Relaxed structures from a DFT study of Mn on Ge's site in Ge (Fd-3m)

They can include metastable forms and reference structures, such as a clean host or a free molecule. Learned potentials proposed many of the starting structures, and made any amorphous part.

A periodic cell (Ge255Mn, charge -2, net moment 5 μB), relaxed in HSE06:
256
Lattice="-11.372 11.372 11.372 11.372 -11.372 11.372 11.372 11.372 -11.372" pbc="T T T"
Ge 9.945 12.788 -9.945
Ge 8.525 8.532 -8.525
Ge 11.33 11.365 -8.522
Ge 8.522 14.173 -8.522
Ge 7.107 7.106 -7.107
Ge 12.794 7.112 -7.109
Ge 9.958 9.931 -7.088
Ge 7.088 12.802 -7.088
Ge 8.526 5.683 -5.682
Ge 14.212 5.688 -5.689
Ge 5.682 8.525 -5.682
Ge 11.367 8.513 -5.67
Ge 8.525 11.368 -5.689
Ge 5.67 14.21 -5.67
Ge 7.102 4.265 -4.263
Ge 12.795 4.264 -4.263
Ge 4.26 7.104 -4.26
Ge 9.951 7.096 -4.253
Ge 7.107 9.95 -4.263
Ge 4.252 12.794 -4.253
Ge 8.523 2.841 -2.842
Ge 14.22 2.845 -2.842
Ge 5.673 5.676 -2.833
Ge 11.371 5.678 -2.835
Ge 2.833 8.517 -2.833
Ge 8.526 8.525 -2.84
Ge 5.682 11.369 -2.84
Ge 2.834 14.215 -2.835
Ge 7.098 1.423 -1.42
Ge 12.796 1.425 -1.417
Ge 18.505 1.425 -1.418
Ge 4.238 4.261 -1.418
Ge 9.947 4.261 -1.417
Ge 15.646 4.263 -1.42
Ge 1.418 7.081 -1.418
Ge 7.102 7.106 -1.422
Ge 12.795 7.107 -1.42
Ge 4.263 9.946 -1.422
Ge 9.951 9.951 -1.423
Ge 1.417 12.79 -1.417
Ge 7.108 12.794 -1.423
Ge 4.263 15.638 -1.42
Ge 1.42 18.489 -1.42
Ge 8.523 0.001 -0.002
Ge 14.22 0.001 0.002
Ge 19.894 -0.007 0.042
Mn 0 2.843 0
Ge 5.67 2.843 0
Ge 11.372 2.843 0
Ge 17.073 2.843 0
Ge 2.849 5.693 0.042
Ge 8.523 5.685 0.002
Ge 14.22 5.685 -0.002
Ge 0 8.513 0
Ge 5.702 8.545 0.005
Ge 11.372 8.529 0
Ge 2.841 11.367 0.002
Ge 8.537 11.38 0.001
Ge 0 14.215 0
Ge 5.686 14.215 0
Ge 2.841 17.063 -0.001
Ge 0 19.916 0
Ge 1.418 -1.395 1.419
Ge 7.102 -1.42 1.422
Ge 12.795 -1.421 1.421
Ge 4.238 1.425 1.419
Ge 9.947 1.425 1.418
Ge 15.646 1.422 1.421
Ge 1.427 4.27 1.428
Ge 7.098 4.263 1.421
Ge 12.797 4.26 1.418
Ge -1.419 7.081 1.419
Ge 4.283 7.126 1.413
Ge 9.948 7.107 1.421
Ge 1.42 9.941 1.421
Ge 7.119 9.962 1.421
Ge -1.418 12.79 1.418
Ge 4.263 12.792 1.421
Ge 1.417 15.64 1.418
Ge -1.421 18.489 1.421
Ge 2.833 -2.831 2.834
Ge 8.526 -2.839 2.841
Ge 14.212 -2.847 2.846
Ge 5.673 0.01 2.834
Ge 11.371 0.008 2.835
Ge 17.061 -0.004 2.847
Ge 8.523 2.845 2.842
Ge 14.22 2.841 2.842
Ge 0.041 5.693 2.85
Ge 5.682 5.69 2.847
Ge 11.372 5.678 2.835
Ge -2.834 8.517 2.834
Ge 2.847 8.526 2.847
Ge 8.531 8.533 2.846
Ge 0.001 11.367 2.842
Ge 5.689 11.374 2.846
Ge -2.835 14.215 2.835
Ge 2.834 14.215 2.835
Ge -0.002 17.063 2.842
Ge 2.849 2.885 2.85
Ge 1.418 1.425 4.239
Ge -1.419 4.261 4.239
Ge 7.107 -4.264 4.264
Ge 12.794 -4.266 4.27
Ge 4.26 -1.418 4.261
Ge 9.951 -1.41 4.253
Ge 15.635 -1.422 4.265
Ge 7.102 1.421 4.263
Ge 12.795 1.422 4.264
Ge 4.283 4.256 4.284
Ge 9.948 4.264 4.264
Ge 15.641 4.265 4.264
Ge -4.261 7.104 4.261
Ge 1.413 7.126 4.283
Ge 7.108 7.108 4.265
Ge 12.792 7.096 4.253
Ge -1.422 9.946 4.263
Ge 4.264 9.951 4.265
Ge 9.95 9.952 4.27
Ge -4.253 12.794 4.253
Ge 1.42 12.791 4.264
Ge 7.108 12.793 4.269
Ge -1.421 15.638 4.264
Ge 4.252 15.636 4.253
Ge 8.525 -5.682 5.689
Ge 14.205 -5.696 5.699
Ge 5.682 -2.839 5.683
Ge 11.367 -2.827 5.67
Ge 2.833 0.01 5.674
Ge 8.526 0.002 5.683
Ge 14.212 -0.003 5.69
Ge -0.001 2.843 5.671
Ge 5.701 2.847 5.702
Ge 11.372 2.843 5.686
Ge -2.834 5.676 5.674
Ge 2.846 5.69 5.683
Ge 8.531 5.688 5.69
Ge 14.217 5.683 5.683
Ge -5.683 8.525 5.683
Ge 0.004 8.545 5.702
Ge 5.689 8.533 5.69
Ge 11.376 8.513 5.67
Ge -2.841 11.369 5.683
Ge 2.845 11.374 5.69
Ge 8.538 11.382 5.699
Ge -5.67 14.21 5.67
Ge 0 14.215 5.686
Ge 5.67 14.219 5.67
Ge 12.79 -7.111 7.134
Ge 4.263 -4.264 7.107
Ge 9.959 -4.246 7.089
Ge 1.422 -1.42 7.103
Ge 7.107 -1.421 7.107
Ge 12.794 -1.426 7.109
Ge -1.421 1.422 7.098
Ge 4.263 1.421 7.103
Ge 9.951 1.42 7.109
Ge -4.264 4.265 7.103
Ge 1.42 4.263 7.098
Ge 7.119 4.264 7.119
Ge 12.792 4.266 7.109
Ge -7.108 7.107 7.108
Ge -1.422 7.106 7.103
Ge 4.264 7.108 7.109
Ge 9.95 7.112 7.109
Ge 12.785 9.932 7.089
Ge -4.264 9.95 7.107
Ge 1.42 9.962 7.119
Ge 7.111 9.954 7.112
Ge -7.089 12.802 7.089
Ge -1.424 12.794 7.109
Ge 4.269 12.793 7.109
Ge 7.088 15.628 7.089
Ge 8.522 -8.487 8.523
Ge 5.689 -5.682 8.525
Ge 11.33 -5.679 8.523
Ge 2.84 -2.839 8.527
Ge 8.525 -2.846 8.525
Ge -0.002 0.001 8.524
Ge 5.682 0.002 8.527
Ge 11.37 -0.005 8.53
Ge -2.842 2.841 8.524
Ge 2.841 2.845 8.524
Ge 8.537 2.843 8.537
Ge -5.683 5.683 8.527
Ge 0.001 5.685 8.524
Ge 5.689 5.688 8.532
Ge 11.373 5.691 8.53
Ge -8.526 8.532 8.525
Ge -2.841 8.525 8.527
Ge 2.845 8.533 8.532
Ge 8.538 8.541 8.539
Ge -5.69 11.368 8.525
Ge 0 11.38 8.537
Ge 5.698 11.382 8.539
Ge -8.523 14.173 8.523
Ge 9.944 -7.102 9.945
Ge 1.417 1.425 9.947
Ge -1.418 4.261 9.947
Ge 4.263 4.264 9.949
Ge 1.42 7.107 9.949
Ge -9.945 12.787 9.945
Ge 7.088 -4.246 9.959
Ge 4.252 -1.41 9.952
Ge 9.951 -1.431 9.952
Ge 7.108 1.419 9.952
Ge 9.954 4.268 9.955
Ge -4.253 7.096 9.952
Ge 7.108 7.112 9.95
Ge -7.089 9.932 9.959
Ge -1.424 9.951 9.952
Ge 4.269 9.952 9.95
Ge 9.953 9.977 9.954
Ge 8.522 -5.679 11.33
Ge -8.523 11.365 11.33
Ge 5.67 -2.827 11.368
Ge 2.834 0.008 11.372
Ge 8.53 -0.005 11.37
Ge 0 2.843 11.372
Ge 5.686 2.843 11.372
Ge -2.835 5.678 11.372
Ge 2.834 5.678 11.372
Ge 8.53 5.691 11.374
Ge -5.671 8.513 11.368
Ge 0 8.529 11.372
Ge 5.67 8.513 11.377
Ge 7.133 -7.111 12.791
Ge 4.269 -4.266 12.794
Ge 1.42 -1.421 12.796
Ge 7.108 -1.426 12.794
Ge -1.418 1.425 12.797
Ge 4.263 1.422 12.796
Ge -4.264 4.264 12.796
Ge 1.417 4.261 12.797
Ge 7.108 4.266 12.793
Ge -7.109 7.112 12.794
Ge -1.421 7.107 12.796
Ge 4.252 7.096 12.793
Ge 7.088 9.931 12.785
Ge 5.698 -5.696 14.206
Ge 2.845 -2.847 14.213
Ge 0.001 0.001 14.221
Ge 5.689 -0.003 14.213
Ge -2.842 2.845 14.221
Ge 2.841 2.841 14.221
Ge -5.69 5.688 14.213
Ge -0.002 5.685 14.221
Ge 5.682 5.683 14.218
Ge 4.264 -1.422 15.636
Ge 1.42 1.423 15.646
Ge -1.421 4.263 15.646
Ge 4.263 4.265 15.642
Ge 2.846 -0.004 17.061
Ge 0 2.843 17.074
Ge -1.419 1.425 18.506
Ge 0.041 -0.007 19.895

A periodic cell (Ge255Mn, net moment 3 μB), relaxed in r2SCAN:
256
Lattice="-11.3521 11.3521 11.3521 11.3521 -11.3521 11.3521 11.3521 11.3521 -11.3521" pbc="T T T"
Ge 11.347 11.353 -8.514
Ge 12.766 7.101 -7.089
Ge 9.921 9.939 -7.092
Ge 8.506 5.684 -5.674
Ge 14.187 5.681 -5.673
Ge 11.343 8.521 -5.674
Ge 8.493 11.361 -5.677
Ge 7.089 4.262 -4.256
Ge 12.765 4.262 -4.258
Ge 4.256 7.106 -4.257
Ge 9.92 7.107 -4.257
Mn 4.256 12.772 -4.257
Ge 9.921 12.771 -4.257
Ge 7.054 15.57 -4.275
Ge 4.256 18.436 -4.257
Ge 7.054 9.972 -4.239
Ge 2.841 2.841 -2.839
Ge 8.508 2.84 -2.841
Ge 14.186 2.841 -2.84
Ge 5.672 5.683 -2.837
Ge 11.343 5.684 -2.839
Ge 2.846 8.534 -2.837
Ge 8.496 8.531 -2.837
Ge 5.639 11.387 -2.779
Ge 11.344 11.355 -2.837
Ge 2.872 14.155 -2.778
Ge 8.493 14.181 -2.837
Ge 5.666 17.008 -2.837
Ge 2.84 19.86 -2.837
Ge 4.257 4.26 -1.418
Ge 9.927 4.26 -1.424
Ge 15.609 4.26 -1.424
Ge 1.424 7.105 -1.421
Ge 7.09 7.101 -1.416
Ge 12.767 7.101 -1.424
Ge 4.266 9.923 -1.384
Ge 9.926 9.937 -1.416
Ge 1.408 12.782 -1.384
Ge 7.103 12.761 -1.385
Ge 4.246 15.619 -1.384
Ge 1.422 18.442 -1.416
Ge 2.838 -0.001 0.001
Ge 0.008 2.84 -0.011
Ge 5.675 2.839 0.001
Ge 11.346 2.84 -0.009
Ge 17.028 2.838 -0.008
Ge 2.838 5.68 0.001
Ge 8.512 5.678 0
Ge 14.187 5.681 -0.01
Ge 0.002 8.517 0.002
Ge 5.677 8.499 0.029
Ge 11.349 8.515 0
Ge 2.832 11.347 0.018
Ge 8.528 11.35 0.028
Ge -0.016 14.192 0.029
Ge 5.68 14.195 0.018
Ge 2.835 17.043 0.029
Ge 0 19.864 0
Ge 1.417 -1.419 1.421
Ge 7.094 -1.42 1.418
Ge 4.256 1.419 1.419
Ge 9.921 1.421 1.402
Ge 15.608 1.419 1.41
Ge 1.418 4.258 1.418
Ge 7.095 4.257 1.421
Ge 12.767 4.26 1.404
Ge -1.42 7.095 1.418
Ge 4.254 7.084 1.437
Ge 9.932 7.095 1.42
Ge 1.415 9.93 1.434
Ge 7.097 9.93 1.432
Ge -1.431 12.769 1.437
Ge 4.256 12.771 1.428
Ge 1.415 15.612 1.433
Ge -1.42 18.447 1.42
Ge 2.835 -2.829 2.849
Ge 8.515 -2.837 2.838
Ge 19.862 -2.835 2.837
Ge 5.676 0 2.838
Ge 11.337 -0.002 2.811
Ge 17.033 -0.005 2.821
Ge 2.836 2.838 2.838
Ge 8.518 2.837 2.838
Ge 14.184 2.843 2.821
Ge -0.003 5.675 2.838
Ge 5.678 5.667 2.849
Ge 11.355 5.673 2.837
Ge -2.84 8.512 2.838
Ge 2.835 8.509 2.848
Ge 8.518 8.51 2.848
Ge 14.19 8.51 2.838
Ge -0.006 11.35 2.848
Ge 5.675 11.352 2.847
Ge -2.848 14.192 2.849
Ge 2.837 14.191 2.846
Ge -0.005 17.033 2.848
Ge 15.598 -1.429 4.223
Ge 12.761 1.409 4.224
Ge 18.456 1.43 4.222
Ge 15.619 4.267 4.223
Ge 7.097 -4.252 4.263
Ge 12.775 -4.251 4.254
Ge 18.44 -4.247 4.26
Ge 4.257 -1.412 4.263
Ge 9.938 -1.415 4.255
Ge 1.414 1.42 4.256
Ge 7.098 1.418 4.256
Ge -1.426 4.253 4.254
Ge 4.255 4.251 4.263
Ge 9.943 4.251 4.26
Ge 1.415 7.089 4.263
Ge 7.098 7.089 4.263
Ge 12.776 7.084 4.26
Ge -1.425 9.93 4.263
Ge 4.257 9.93 4.263
Ge 9.938 9.929 4.263
Ge -4.265 12.77 4.263
Ge 1.415 12.772 4.263
Ge 7.097 12.77 4.263
Ge -1.426 15.613 4.263
Ge 4.255 15.612 4.263
Ge 14.225 0.033 5.617
Ge 16.992 2.803 5.616
Ge 8.521 -5.668 5.678
Ge 14.192 -5.67 5.676
Ge 5.677 -2.833 5.679
Ge 11.368 -2.821 5.675
Ge 17.019 -2.818 5.675
Ge 2.834 0.004 5.678
Ge 8.52 0.003 5.676
Ge -0.008 2.835 5.676
Ge 5.678 2.834 5.678
Ge 11.372 2.829 5.676
Ge -2.856 5.659 5.676
Ge 2.835 5.671 5.679
Ge 8.521 5.669 5.678
Ge 14.198 5.656 5.676
Ge -0.009 8.506 5.678
Ge 5.677 8.509 5.679
Ge 11.358 8.506 5.678
Ge 2.834 11.349 5.678
Ge 8.518 11.35 5.679
Ge -2.844 11.35 5.679
Ge -0.006 14.192 5.68
Ge 5.678 14.193 5.678
Ge 7.099 -7.09 7.096
Ge 12.775 -7.09 7.095
Ge 4.256 -4.252 7.095
Ge 9.944 -4.245 7.096
Ge 1.413 -1.414 7.096
Ge 7.099 -1.414 7.095
Ge 12.809 -1.38 7.078
Ge 4.256 1.419 7.095
Ge 9.944 1.419 7.095
Ge 12.809 4.218 7.114
Ge 1.413 4.252 7.095
Ge 7.099 4.252 7.096
Ge -1.432 7.083 7.096
Ge 4.256 7.09 7.095
Ge 9.944 7.083 7.095
Ge -4.263 9.928 7.095
Ge 1.413 9.928 7.096
Ge 7.099 9.928 7.094
Ge -7.096 12.771 7.095
Ge -1.425 12.771 7.095
Ge 4.256 12.771 7.095
Ge 8.518 -8.512 8.511
Ge 5.677 -5.672 8.511
Ge 11.358 -5.669 8.513
Ge 2.835 -2.833 8.511
Ge 8.521 -2.831 8.513
Ge 5.678 0.004 8.513
Ge 11.371 0.009 8.515
Ge 2.834 2.834 8.513
Ge 8.52 2.835 8.515
Ge -0.009 5.669 8.513
Ge 5.677 5.671 8.511
Ge 11.368 5.659 8.515
Ge -2.846 8.506 8.513
Ge 2.835 8.509 8.511
Ge 8.521 8.506 8.513
Ge -5.681 11.349 8.513
Ge 5.678 11.349 8.512
Ge -0.006 11.35 8.511
Ge 9.938 -7.091 9.928
Ge 7.098 -4.251 9.928
Ge 4.255 -1.413 9.928
Ge 9.943 -1.413 9.931
Ge 1.414 1.418 9.934
Ge 7.098 1.42 9.934
Ge -1.431 4.251 9.931
Ge 4.257 4.25 9.928
Ge 9.938 4.253 9.936
Ge -4.264 7.084 9.931
Ge 1.414 7.089 9.928
Ge 7.097 7.089 9.928
Ge -7.097 9.93 9.935
Ge -1.426 9.929 9.928
Ge 4.255 9.93 9.928
Ge 9.938 9.93 9.928
Ge -9.927 12.77 9.928
Ge -4.264 12.772 9.928
Ge 1.415 12.77 9.928
Ge 7.097 12.772 9.928
Ge 8.518 -5.672 11.343
Ge 5.678 -2.829 11.342
Ge 2.835 5.667 11.342
Ge -0.005 8.51 11.343
Ge 5.677 8.509 11.342
Ge -2.848 11.35 11.342
Ge 2.837 11.352 11.344
Ge 8.518 11.35 11.342
Ge 2.836 0 11.352
Ge 8.518 0.001 11.353
Ge -0.006 2.837 11.353
Ge 5.676 2.837 11.352
Ge -2.842 5.673 11.354
Ge 8.515 5.675 11.352
Ge -5.678 8.51 11.353
Ge 9.944 -9.935 12.753
Ge 7.097 -7.092 12.758
Ge 4.254 -4.246 12.753
Ge 1.418 -1.42 12.773
Ge 7.095 -1.419 12.77
Ge -1.409 1.421 12.789
Ge 4.256 1.419 12.771
Ge -4.255 4.26 12.786
Ge 1.417 4.257 12.77
Ge 7.094 4.258 12.773
Ge -7.094 7.107 12.789
Ge -1.42 7.095 12.77
Ge 4.258 7.084 12.753
Ge 1.415 9.93 12.758
Ge 7.097 9.93 12.756
Ge 8.528 -8.512 14.162
Ge 5.677 -5.661 14.162
Ge 0.008 -0.003 14.201
Ge 5.675 -0.001 14.19
Ge -2.834 2.84 14.2
Ge 2.837 2.839 14.19
Ge -5.675 5.681 14.2
Ge 0 5.678 14.19
Ge 5.674 5.68 14.19
Ge 2.835 8.499 14.162
Ge 7.09 -4.263 15.607
Ge 4.257 -1.423 15.608
Ge 1.424 1.42 15.615
Ge -1.415 4.26 15.615
Ge 4.255 4.26 15.608
Ge 5.672 -2.845 17.028
Ge 2.841 -0.003 17.03
Ge 0.004 2.84 17.031
Ge 5.671 2.841 17.03
Ge 1.423 -1.424 18.448
Ge -1.415 1.419 18.447
Ge 0.004 -0.002 19.863

A periodic cell (Ge255Mn, charge -1, net moment 4 μB), relaxed in r2SCAN:
256
Lattice="-11.3521 11.3521 11.3521 11.3521 -11.3521 11.3521 11.3521 11.3521 -11.3521" pbc="T T T"
Ge 11.322 11.36 -8.547
Ge 7.092 7.091 -7.093
Ge 12.771 7.094 -7.096
Ge 9.937 9.93 -7.103
Ge 8.514 5.674 -5.675
Ge 14.188 5.676 -5.677
Ge 5.673 8.512 -5.674
Ge 11.349 8.511 -5.679
Ge 8.514 11.353 -5.689
Ge 7.096 4.258 -4.255
Ge 12.771 4.257 -4.255
Ge 4.256 7.094 -4.251
Ge 9.934 7.094 -4.257
Ge 15.604 7.098 -4.258
Ge 7.097 9.936 -4.262
Ge 4.255 12.773 -4.257
Ge 4.259 18.443 -4.258
Ge 18.443 4.253 -4.248
Ge 2.83 2.809 -2.805
Ge 8.513 2.837 -2.835
Ge 14.19 2.839 -2.835
Ge 5.677 5.675 -2.833
Ge 11.352 5.676 -2.836
Ge 2.836 8.516 -2.833
Ge 8.516 8.517 -2.841
Ge 5.679 11.355 -2.841
Ge 2.837 14.191 -2.836
Ge 7.094 1.418 -1.416
Ge 12.771 1.419 -1.417
Ge 18.451 1.414 -1.415
Ge 4.253 4.263 -1.415
Ge 9.932 4.258 -1.417
Ge 15.61 4.259 -1.416
Ge 1.424 7.091 -1.415
Ge 7.098 7.1 -1.42
Ge 12.77 7.1 -1.42
Ge 4.262 9.937 -1.42
Ge 9.936 9.938 -1.422
Ge 1.419 12.771 -1.417
Ge 7.1 12.774 -1.422
Ge 4.261 15.608 -1.42
Ge 1.42 18.448 -1.416
Ge 1.444 1.394 -1.345
Ge 14.189 -0.003 0.002
Mn 0 2.838 0
Ge 5.672 2.838 0.001
Ge 11.352 2.838 0.001
Ge 17.031 2.838 0.001
Ge 2.881 5.719 0.019
Ge 8.514 5.68 0.002
Ge 14.189 5.68 -0.001
Ge -0.001 8.511 0.001
Ge 5.702 8.541 0.001
Ge 11.352 8.519 0.001
Ge 2.841 11.353 0.002
Ge 8.526 11.364 0
Ge 0 14.19 0.001
Ge 5.68 14.19 0.001
Ge 2.841 17.028 -0.001
Ge 0 19.87 0.001
Ge 21.259 1.394 1.346
Ge 1.444 4.283 1.347
Ge 1.424 -1.415 1.417
Ge 12.77 -1.423 1.422
Ge 4.253 1.414 1.417
Ge 9.932 1.419 1.418
Ge 15.61 1.418 1.417
Ge 7.094 4.259 1.417
Ge 12.771 4.258 1.418
Ge 4.293 7.132 1.419
Ge 9.934 7.1 1.421
Ge 1.42 9.933 1.417
Ge 7.113 9.952 1.422
Ge -1.42 12.771 1.418
Ge 4.261 12.772 1.421
Ge 1.419 15.61 1.418
Ge 8.516 -2.841 2.842
Ge 14.185 -2.846 2.845
Ge 5.677 0.002 2.834
Ge 11.352 0.001 2.837
Ge 17.023 -0.006 2.839
Ge 8.513 2.839 2.836
Ge 14.19 2.837 2.836
Ge 19.873 2.809 2.806
Ge 2.83 2.868 2.806
Ge 0.029 5.669 2.806
Ge 5.68 5.683 2.839
Ge 11.352 5.676 2.837
Ge 17.026 5.675 2.834
Ge 2.844 8.519 2.839
Ge 8.519 8.522 2.845
Ge 0.001 11.352 2.836
Ge 5.683 11.358 2.845
Ge -2.838 14.191 2.837
Ge 2.837 14.19 2.837
Ge -0.001 17.029 2.836
Ge 2.836 19.865 2.834
Ge 1.411 1.427 4.216
Ge 18.443 1.424 4.249
Ge -1.411 4.249 4.216
Ge 4.261 4.253 4.249
Ge 1.414 7.099 4.249
Ge 7.097 -4.259 4.264
Ge 12.769 -4.263 4.271
Ge 4.256 -1.418 4.252
Ge 9.934 -1.417 4.258
Ge 15.604 -1.421 4.259
Ge 7.096 1.419 4.256
Ge 12.771 1.42 4.257
Ge 9.933 4.257 4.257
Ge 15.608 4.258 4.256
Ge 7.099 7.098 4.259
Ge 12.77 7.094 4.258
Ge -1.42 9.935 4.256
Ge 4.259 9.938 4.259
Ge 9.934 9.94 4.271
Ge -4.256 12.773 4.258
Ge 1.418 12.771 4.257
Ge 7.101 12.773 4.271
Ge -1.419 15.609 4.257
Ge 4.255 15.608 4.258
Ge 8.514 -5.676 5.69
Ge 14.179 -5.687 5.701
Ge 5.673 -2.835 5.675
Ge 11.349 -2.835 5.68
Ge 2.827 0.011 5.652
Ge 8.514 0.002 5.676
Ge 14.188 0.001 5.678
Ge 0 2.838 5.653
Ge 5.679 2.841 5.673
Ge 11.352 2.838 5.677
Ge 17.025 2.836 5.673
Ge -2.828 5.666 5.652
Ge 2.837 5.676 5.663
Ge 8.516 5.676 5.678
Ge 14.189 5.674 5.676
Ge -5.674 8.512 5.675
Ge 0.002 8.518 5.673
Ge 5.678 8.517 5.678
Ge 11.354 8.511 5.68
Ge -2.836 11.353 5.676
Ge 2.837 11.355 5.678
Ge 8.524 11.363 5.701
Ge -5.673 14.188 5.68
Ge 0 14.19 5.677
Ge 5.673 14.193 5.68
Ge 12.763 -7.103 7.137
Ge 9.937 -4.253 7.104
Ge 1.417 -1.412 7.082
Ge 7.092 -1.414 7.094
Ge 12.771 -1.418 7.097
Ge -1.417 1.422 7.08
Ge 4.25 1.421 7.082
Ge 9.933 1.419 7.097
Ge -4.251 4.256 7.082
Ge 1.416 4.255 7.08
Ge 7.096 4.256 7.096
Ge 12.77 4.257 7.097
Ge -1.418 7.089 7.082
Ge 4.254 7.093 7.09
Ge 9.932 7.094 7.097
Ge -4.253 9.931 7.094
Ge 1.418 9.935 7.096
Ge 7.096 9.934 7.101
Ge 12.766 9.929 7.104
Ge -7.091 12.776 7.104
Ge -1.419 12.772 7.097
Ge 4.255 12.771 7.097
Ge 8.521 -8.484 8.548
Ge 5.671 -5.669 8.514
Ge 11.322 -5.684 8.548
Ge 2.832 -2.83 8.508
Ge 8.507 -2.833 8.514
Ge -0.001 0.004 8.505
Ge 5.668 0.006 8.508
Ge 11.351 0 8.517
Ge -2.835 2.837 8.505
Ge 2.834 2.839 8.505
Ge 8.514 2.838 8.516
Ge -5.669 5.671 8.508
Ge 0.001 5.673 8.505
Ge 5.673 5.674 8.512
Ge 11.353 5.677 8.517
Ge -8.508 8.51 8.514
Ge -2.833 8.507 8.508
Ge 2.835 8.511 8.512
Ge 8.515 8.513 8.519
Ge -5.672 11.346 8.514
Ge -0.001 11.353 8.516
Ge 5.674 11.354 8.519
Ge 7.057 -4.22 9.935
Ge 4.238 -1.4 9.931
Ge 9.931 -1.42 9.936
Ge 1.413 1.425 9.928
Ge 7.09 1.42 9.932
Ge -1.414 4.252 9.928
Ge 4.252 4.254 9.93
Ge 9.932 4.258 9.935
Ge -4.239 7.077 9.931
Ge 1.416 7.09 9.93
Ge 7.09 7.092 9.932
Ge -7.058 9.896 9.935
Ge -1.418 9.929 9.932
Ge 4.253 9.928 9.932
Ge 9.927 9.937 9.937
Ge 9.907 -7.069 10.007
Ge 8.47 -5.632 11.334
Ge -8.471 11.309 11.334
Ge 5.649 -2.811 11.352
Ge 2.826 0.012 11.353
Ge 8.51 0.001 11.351
Ge 0 2.838 11.353
Ge 5.671 2.838 11.353
Ge -2.826 5.664 11.353
Ge 2.826 5.664 11.352
Ge 8.51 5.676 11.354
Ge -5.65 8.488 11.352
Ge 0 8.51 11.353
Ge 5.649 8.488 11.353
Ge -2.838 11.349 11.351
Ge 8.471 11.309 11.371
Ge 7.099 -7.089 12.769
Ge 4.253 -4.252 12.773
Ge 9.927 -4.261 12.769
Ge 1.416 -1.414 12.775
Ge 7.089 -1.415 12.773
Ge -1.414 1.425 12.777
Ge 4.252 1.422 12.775
Ge -4.252 4.254 12.775
Ge 1.413 4.252 12.777
Ge 7.09 4.256 12.774
Ge -7.09 7.092 12.773
Ge -1.416 7.09 12.775
Ge 4.238 7.077 12.774
Ge 9.931 7.096 12.769
Ge -4.254 9.928 12.773
Ge 7.058 9.897 12.771
Ge 2.835 -2.835 14.194
Ge 8.515 -2.836 14.186
Ge 0.001 0.004 14.2
Ge 5.673 0.003 14.194
Ge -2.835 2.839 14.2
Ge 2.834 2.837 14.2
Ge -5.674 5.674 14.194
Ge -0.001 5.673 14.2
Ge 5.668 5.671 14.197
Ge 8.507 8.51 14.191
Ge 7.096 -4.258 15.604
Ge 4.254 -1.416 15.616
Ge 1.416 1.422 15.625
Ge -1.417 4.255 15.625
Ge 4.25 4.256 15.623
Ge 2.837 0.001 17.042
Ge 0 2.838 17.052
Ge -1.411 1.427 18.489
Ge 0.029 0.008 19.9
